Relaxed crystal structures

Li2PdH2 (I4/mmm), relaxed in HSE06:
{"group": "I4/mmm", "cell": {"a": 3.092, "c": 10.265}, "sites": [["Li", "4e", 0, 0, 0.3531], ["Pd", "2a", 0, 0, 0], ["H", "4e", 0, 0, 0.1626]]}

Ta2WH2 (I4/mmm), relaxed in r2SCAN:
{"group": "I4/mmm", "cell": {"a": 3.209, "c": 11.148}, "sites": [["Ta", "4e", 0, 0, 0.355], ["W", "2a", 0, 0, 0], ["H", "4d", 0, 0.5, 0.25]]}

Ta2MoH2 (C2), relaxed in r2SCAN:
{"group": "C2", "cell": {"a": 3.375, "b": 14.171, "c": 2.925, "beta": 125.9}, "sites": [["Mo", "2a", 0, 0, 0], ["Ta", "2a", 0, 0.6701, 0], ["Ta", "2a", 0, 0.3465, 0], ["H", "2b", 0, 0.0816, 0.5], ["H", "2b", 0, 0.2584, 0.5]]}

Ta2MoH2 (Cm), relaxed in r2SCAN:
{"group": "Cm", "cell": {"a": 8.307, "b": 4.701, "c": 2.903, "beta": 90.49}, "sites": [["Ta", "2a", 0, 0, 0], ["Ta", "2a", 0.6722, 0, 0.6496], ["Mo", "2a", 0.3211, 0, 0.3198], ["H", "4b", -0.0094, 0.2632, 0.5061]]}
